Relaxed structures: amorphous Fe75Co15B10

A learned potential made each cell by melting and quenching, and DFT then relaxed it at 0 K.

A cell of the glass, with its volume free (B10Co14Fe73), relaxed in r2SCAN:
97
Lattice="10.28 0 0 0 10.28 0 0 0 10.28" pbc="T T T"
Fe 2.315 6.725 0.049
Fe 2.448 9.489 0.168
Fe 10.097 6.565 0.409
B 4.633 9.126 0.402
Fe 0.121 0.209 0.602
Fe 0.006 2.677 0.577
B 9.465 8.632 0.734
Fe 4.008 1.089 1.01
Fe 3.699 5.074 1.024
Fe 7.784 2.941 1.062
Fe 7.785 9.958 1.073
Fe 2.195 2.589 1.551
Fe 6.494 5.449 1.595
Fe 5.207 3.293 1.682
Fe 1.258 5.106 1.738
Fe 3.625 7.765 1.729
Fe 6.193 8.052 1.708
Fe 8.907 5.09 1.839
Fe 1.162 8.108 1.81
Co 8.467 7.539 2.163
B 0.47 1.408 2.291
Fe 2.103 0.072 2.446
Fe 4.678 9.81 2.556
Fe 9.779 9.582 2.731
Fe 6.305 1.4 2.791
Co 8.763 1.48 2.835
Fe 10.242 3.428 3.008
Co 4.696 5.799 2.975
Co 2.957 4.031 3.124
Fe 3.895 1.791 3.345
Fe 0.081 6.54 3.321
Fe 7.694 3.612 3.37
B 2.995 8.735 3.549
Fe 7.297 9.498 3.513
Fe 2.521 6.624 3.748
Fe 7.204 6.266 3.754
Co 5.004 7.885 3.887
Fe 5.374 3.797 4.072
Fe 1.367 1.81 4.162
Fe 8.903 7.997 4.613
Fe 1.066 8.957 4.583
B 3.7 4.965 4.748
Co 9.132 5.099 4.722
Fe 1.398 4.56 4.789
Co 2.996 0.172 4.873
Fe 9.172 0.179 4.88
Co 7.312 1.632 5.039
B 6.684 7.917 5.017
Fe 5.474 9.882 4.965
Fe 9.529 2.85 5.394
Fe 3.192 3.036 5.42
Fe 5.302 6.135 5.454
Fe 5.119 1.811 5.599
Fe 3.322 8.067 5.609
Fe 7.1 4.246 5.669
Fe 0.598 6.861 5.791
Co 0.626 0.73 6.185
B 1.226 2.821 6.151
Fe 7.908 6.621 6.275
Fe 7.457 9.345 6.306
Fe 2.884 5.851 6.424
Fe 4.942 4.184 6.732
B 6.662 2.597 6.897
Fe 0.241 4.764 6.931
Fe 5.58 7.957 6.926
Fe 9.723 8.749 6.95
Co 4.305 9.903 6.967
Fe 8.683 1.129 7.097
Fe 2.57 1.305 7.097
Fe 1.919 9.105 7.216
Co 2.499 3.746 7.585
Fe 8.318 3.978 7.621
Fe 6.438 0.732 7.823
Co 4.561 2.184 7.849
Fe 0.26 2.641 8.041
B 7.564 7.904 7.955
Fe 6.364 5.995 8.103
Fe 1.37 6.519 8.172
Co 9.166 6.539 8.267
Fe 0.428 0.353 8.55
Fe 3.882 5.43 8.716
Fe 3.594 7.999 8.657
Fe 6.357 3.3 8.925
Fe 8.469 9.591 9.002
Fe 4.105 0.23 9.107
Fe 6.08 8.932 9.147
Fe 8.529 1.794 9.378
Fe 0.537 8.392 9.393
Fe 2.153 1.738 9.494
Fe 9.733 4.526 9.519
Fe 1.796 4.279 9.74
Fe 4.056 3.126 9.847
Co 7.545 5.046 9.857
B 5.444 4.751 10.117
Fe 7.846 7.422 10.093
Fe 5.144 6.886 10.214
Fe 6.199 1.184 10.276

A cell of the glass, with its volume free (B10Co16Fe77), relaxed in r2SCAN:
103
Lattice="10.4988 0 0 0 10.4988 0 0 0 10.4988" pbc="T T T"
Fe 7.608 6.291 0.16
Fe 10.417 0.609 0.311
Fe 4.69 9.731 0.273
Fe 7.381 3.549 0.391
Fe 6.274 1.223 0.537
Fe 0.856 4.503 0.755
Fe 8.706 9.002 0.762
Fe 2.216 10.222 0.847
Fe 5.504 7.311 0.889
Fe 3.137 6.11 0.954
Fe 9.84 2.712 1.072
Fe 4.787 3.544 1.184
Fe 9.912 6.963 1.154
B 6.189 5.166 1.307
Co 1.602 7.794 1.589
Fe 2.022 2.111 1.682
Fe 8.341 0.685 1.79
Fe 9.033 4.799 1.911
Co 6.494 9.405 1.945
Co 0.089 9.463 2.011
Fe 4.176 0.713 2.187
Fe 3.793 8.464 2.15
Fe 2.637 4.333 2.377
Fe 7.338 6.386 2.56
Fe 4.725 5.559 2.893
Fe 0.112 1.064 2.97
Fe 6.588 3.895 3.024
Co 8.596 2.705 3.068
Co 0.631 5.783 3.086
Fe 0.428 3.533 3.218
Fe 8.59 8.612 3.171
Co 6.453 1.198 3.315
B 9.292 6.616 3.283
B 0.329 7.851 3.298
B 4.957 9.677 3.321
Fe 4.247 2.792 3.389
Fe 2.126 9.936 3.532
Co 5.646 7.691 3.594
Fe 2.553 6.983 3.718
B 10.362 9.344 4.167
Fe 8.609 0.645 4.33
Fe 2.083 1.913 4.266
B 6.343 5.772 4.316
Fe 8.902 4.843 4.485
Co 4.375 0.579 4.606
Fe 2.822 4.433 4.702
Fe 6.519 9.596 4.651
B 5.633 2.284 4.88
Fe 7.841 7.092 4.864
Co 3.86 8.753 4.901
Co 10.028 2.499 5.108
Fe 5.21 4.27 5.141
Fe 7.597 2.888 5.246
Fe 10.225 7.086 5.197
Fe 4.454 6.428 5.316
Fe 0.389 0.332 5.498
Fe 1.428 8.603 5.619
Co 8.642 9.261 5.583
Fe 0.583 4.641 5.733
Fe 3.781 2.336 5.892
Fe 6.611 0.92 6.163
Co 2.218 6.211 6.19
Fe 7.126 5.316 6.252
Co 2.551 0.159 6.35
Fe 6.033 7.88 6.353
Fe 4.78 10.007 6.778
Fe 1.124 2.403 6.925
B 8.245 7.707 6.891
Fe 9.093 1.056 6.981
Fe 5.862 3.082 7.049
Fe 9.127 3.625 7.039
Fe 3.198 4.235 7.203
Fe 9.357 6.002 7.192
Fe 3.3 8.094 7.192
Fe 9.982 9.106 7.411
Fe 5.092 5.716 7.552
Fe 7.296 9.47 7.63
B 1.576 9.209 7.673
Fe 0.948 7.151 7.834
Fe 3.324 1.97 8.14
Co 0.742 0.492 8.311
Fe 0.983 4.465 8.346
Fe 7.033 6.853 8.41
Fe 7.447 1.903 8.587
Fe 7.321 4.42 8.57
Co 3.11 6.119 8.72
Fe 5.036 8.276 8.706
Fe 5.503 0.497 8.808
Fe 3.056 10.147 8.865
Fe 9.725 2.578 9.093
Fe 9.105 7.684 9.147
Fe 5.313 3.056 9.339
Fe 8.791 10.409 9.26
Fe 9.452 5.093 9.684
Fe 1.488 2.182 9.807
Fe 0.566 8.945 9.839
Fe 5.272 5.407 9.942
Fe 3.005 4.041 9.979
Co 1.091 6.408 10.007
Fe 6.853 8.924 9.973
Fe 3 8.067 10.09
Fe 3.792 1.534 10.472
B 8.401 1.653 10.452

A cell of the glass, with its volume free (B10Co14Fe73), relaxed in r2SCAN:
97
Lattice="10.286 0 0 0 10.286 0 0 0 10.286" pbc="T T T"
Fe 7.631 0.756 0.035
Fe 3.815 1.095 0.134
Fe 7.509 3.288 0.137
Fe 1.492 2.315 0.325
Fe 9.956 0.266 0.515
Fe 1.932 10.108 0.605
Fe 5.437 7.282 0.84
Fe 2.612 7.784 0.791
B 3.355 3.241 0.947
B 5.747 0.641 1.059
Fe 0.051 8.275 1.225
Fe 0.783 6.037 1.368
Fe 5.396 2.589 1.474
Fe 9.478 2.662 1.477
Fe 3.537 5.72 1.618
B 8.581 9.389 1.632
Fe 8.826 4.997 1.681
Fe 7.936 7.166 1.739
Fe 4.19 9.578 1.764
Co 6.237 4.987 1.882
Fe 1.535 3.871 2.042
Fe 6.589 9.183 1.978
Fe 8.026 0.984 2.399
Fe 2.947 1.601 2.465
Co 0.627 1.376 2.635
B 1.477 7.518 2.684
Fe 1.866 9.523 2.779
Fe 7.555 3.27 2.989
Fe 3.84 3.841 3.025
Fe 5.61 0.824 3.239
Fe 5.555 6.738 3.243
Fe 3.486 7.889 3.303
Fe 9.823 9.504 3.294
Co 9.948 6.849 3.379
B 5.579 2.839 3.53
Co 2.2 5.76 3.535
Fe 9.967 4.379 3.722
B 3.663 10.244 3.71
Fe 7.689 5.524 3.766
Co 7.677 7.893 3.951
Co 9.339 1.873 4.346
Fe 5.452 8.926 4.43
Fe 1.535 3.019 4.451
Co 7.66 10.17 4.454
Fe 5.562 4.535 4.66
Fe 1.667 0.608 4.757
Fe 4.077 1.898 4.812
Fe 1.324 8.124 4.876
B 9.423 8.209 4.932
Fe 6.953 2.215 5.085
Co 3.88 6.786 5.345
Fe 3.311 4.39 5.404
Fe 9.1 6.263 5.52
Co 1.22 5.736 5.603
Fe 6.451 6.753 5.618
Fe 9.834 10.028 5.643
Fe 3.439 9.489 5.694
Fe 5.906 0.372 6.103
Co 9.646 3.951 6.056
Fe 7.29 4.357 6.256
B 8.105 0.581 6.392
B 1.42 3.869 6.404
Fe 7.762 8.635 6.356
Fe 0.05 1.773 6.735
Fe 2.556 2.1 6.715
Fe 5.064 2.989 6.816
Fe 10.147 7.833 6.955
Fe 1.503 9.71 7.007
Fe 5.042 5.658 7.119
Fe 4.986 8.411 7.086
Fe 2.455 7.303 7.221
Fe 8.04 6.212 7.613
Fe 7.531 2.084 7.693
Fe 2.895 4.838 7.67
Fe 4.245 0.66 7.843
Fe 0.446 5.62 7.838
Fe 6.944 9.978 8.145
Fe 9.373 10.146 8.154
Co 8.786 4.102 8.291
B 8.584 8.152 8.256
Fe 1.069 3.332 8.352
Co 6.284 4.217 8.455
Fe 6.438 7.53 8.691
Fe 1.577 0.882 8.782
Fe 3.214 9.048 8.915
Fe 3.485 2.896 8.953
Fe 4.014 6.648 9.211
Fe 0.709 8.516 9.184
Co 5.774 1.88 9.293
Fe 9.527 2.053 9.259
Co 9.42 6.658 9.641
Fe 5.404 9.478 9.841
Fe 2.268 4.827 10.032
Fe 10.133 4.343 10.144
Fe 7.249 5.669 10.071
Fe 8.065 8.684 10.103
Fe 4.895 4.485 10.283

A cell of the glass, with its volume free (B10Co16Fe77), relaxed in r2SCAN:
103
Lattice="10.491 0 0 0 10.491 0 0 0 10.491" pbc="T T T"
Fe 6.467 3.483 0.13
Fe 3.518 6.269 0.115
Fe 6.928 7.839 0.113
Fe 9.838 0.817 0.254
Fe 2.923 2.275 0.4
Fe 9.021 3.248 0.388
Co 3.842 10.489 0.452
Fe 1.984 4.508 0.627
Fe 2.525 8.404 0.645
Fe 6.247 10.088 0.575
Co 8.656 9.397 0.742
Co 8.892 6.735 1.088
Fe 5.799 5.778 1.166
Fe 1.581 10.48 1.398
Co 5.525 1.667 1.563
Fe 4.938 8.176 1.601
Fe 4.239 3.964 1.696
Fe 0.631 2.328 1.819
B 1.831 6.496 1.759
Fe 8.009 1.468 1.94
Fe 0.046 5.087 1.923
Fe 7.965 4.692 2.021
B 6.199 3.713 2.221
Fe 0.357 7.968 2.187
B 9.304 3.237 2.485
Fe 3.643 6.115 2.531
B 8.807 8.33 2.458
Co 3.059 1.745 2.689
Fe 9.872 10.142 2.746
Fe 4.307 10.257 2.744
Fe 7.103 7.297 2.818
Fe 6.982 9.742 2.782
Fe 2.672 8.317 2.967
Fe 2.125 3.852 3.146
B 6.324 1.119 3.501
Fe 6.07 5.297 3.611
Fe 9.204 6.369 3.64
Fe 4.962 2.776 3.674
Fe 1.799 0.041 3.808
Fe 9.786 1.719 3.793
Co 1.43 6.115 3.833
Fe 7.561 3.031 3.897
Fe 5.114 7.847 3.929
Fe 10.171 4.095 4.2
B 3.238 6.969 4.48
Fe 8.867 8.58 4.48
Fe 3.693 4.952 4.596
B 6.861 8.748 4.574
Co 1.344 2.173 4.714
Fe 0.789 8.374 4.657
Fe 7.973 0.342 4.819
Fe 5.316 10.158 4.869
Co 3.276 8.889 5.168
Co 10.402 0.049 5.476
Fe 6.129 1.8 5.505
Fe 5.714 4.211 5.634
Fe 8.222 4.661 5.616
Fe 7.335 6.926 5.611
Fe 3.557 2.416 5.669
Fe 1.573 4.35 5.797
Fe 10.24 6.39 5.77
Fe 4.907 6.649 5.986
Fe 9.102 2.309 6.121
Fe 2.342 0.274 6.285
Fe 2.403 6.6 6.37
B 7.194 3.187 6.636
Fe 6.941 9.433 6.556
B 8.849 0.163 6.884
Fe 3.724 4.443 7.029
Fe 9.251 8.438 6.978
Fe 1.342 8.67 6.976
Fe 4.683 0.612 7.098
Fe 1.007 2.196 7.113
Co 10.215 4.174 7.296
Fe 4.222 8.643 7.264
Co 7.228 1.23 7.523
Fe 8.598 5.987 7.587
Fe 5.459 2.879 7.735
Fe 6.292 5.128 7.797
Co 0.212 10.415 7.892
Co 0.385 6.722 8.023
Fe 4.213 6.377 8.226
Fe 6.694 7.573 8.155
Fe 3.07 2.288 8.266
Co 9.494 1.705 8.525
Fe 8.117 3.562 8.465
Fe 1.992 5.041 8.637
Fe 2.991 10.086 8.727
Fe 2.375 7.668 8.824
Co 5.907 9.952 8.763
Fe 8.332 9.802 8.875
Fe 9.061 7.524 9.365
Fe 5.002 1.521 9.593
Fe 0.649 3.066 9.614
Fe 4.312 4.204 9.592
Fe 9.917 5.102 9.597
B 5.615 6.269 9.643
Co 1.4 0.937 9.66
Fe 4.656 8.279 9.728
Fe 0.396 9.035 9.83
Fe 7.481 1.394 9.931
Fe 7.556 5.549 9.893
Fe 0.856 6.68 10.487
